Relaxed structures: Fm-3m LuS(100) on P4/mmm CoPt(001)

1 cell of LuS(100) on 2 of CoPt(001), with [01-1] along [110]; the film is strained by +0.1% and +0.1% in the plane and +0.2% along its normal. The learned potential PET-MAD placed the film on the substrate, for up to three pairs of terminations. DFT then relaxed up to 6 Å on each side of the interface, with the rest of the substrate held and the rest of the film rigid, and the same atoms of each slab alone.

The interface (8 Co, 5 Lu, 8 Pt and 5 S atoms), relaxed in r2SCAN+rVV10:
26
Lattice="2.6719 2.6719 0 -2.6719 2.6719 0 0 0 40.32" pbc="T T F"
Co 0 0 6.699
Co 0 2.672 6.699
Pt -1.336 1.336 8.555
Pt 1.336 1.336 8.555
Co 0 0 10.41
Co 0 2.672 10.41
Pt -1.336 1.336 12.266
Pt 1.336 1.336 12.266
Co 0 0 14.122
Co 0 2.672 14.122
Pt -1.335 1.337 15.971
Pt 1.336 1.337 15.971
Co 0.001 2.673 17.802
Co 0.001 0.002 17.859
Pt -1.335 1.338 19.634
Pt 1.337 1.338 19.634
Lu 0.004 2.674 21.791
S -2.667 2.675 22.807
Lu -2.663 2.674 25.399
S 0.008 2.674 25.39
S -2.663 2.675 28.083
Lu 0.009 2.675 28.083
S 0.009 2.676 30.718
Lu -2.662 2.676 30.778
Lu 0.011 2.675 33.28
S -2.66 2.675 33.599

The strained slab of Fm-3m LuS(100) alone (5 Lu and 5 S atoms), relaxed in r2SCAN+rVV10:
10
Lattice="2.6719 2.6719 0 -2.6719 2.6719 0 0 0 25.6" pbc="T T F"
S -2.661 2.677 7.314
Lu 0.011 2.678 7.68
Lu -2.661 2.678 10.104
S 0.011 2.678 10.194
S -2.661 2.678 12.801
Lu 0.011 2.678 12.801
S 0.011 2.679 15.436
Lu -2.66 2.678 15.496
Lu 0.013 2.677 17.998
S -2.658 2.678 18.317

The interface (8 Co, 5 Lu, 8 Pt and 5 S atoms), relaxed in r2SCAN+rVV10:
26
Lattice="2.6719 2.6719 0 -2.6719 2.6719 0 0 0 40.32" pbc="T T F"
Pt -1.336 1.336 7.188
Pt 1.336 1.336 7.188
Co 0 0 9.043
Co 0 2.672 9.043
Pt -1.336 1.336 10.899
Pt 1.336 1.336 10.899
Co 0 0 12.755
Co 0 2.672 12.755
Pt -1.336 1.336 14.61
Pt 1.336 1.336 14.61
Co 0.003 0.009 16.466
Co 0.003 2.663 16.466
Pt -1.331 4.008 18.306
Pt 1.331 4.008 18.309
Co -0.002 0.017 20.134
Co -0.002 2.654 20.135
S -0.504 1.337 22.384
Lu -0.551 4.009 22.437
Lu -0.458 1.338 25.075
S -0.459 4.01 25.086
S -0.444 1.338 27.746
Lu -0.444 4.01 27.746
Lu -0.443 1.339 30.441
S -0.444 4.011 30.381
Lu -0.443 4.01 32.943
S -0.442 1.339 33.262
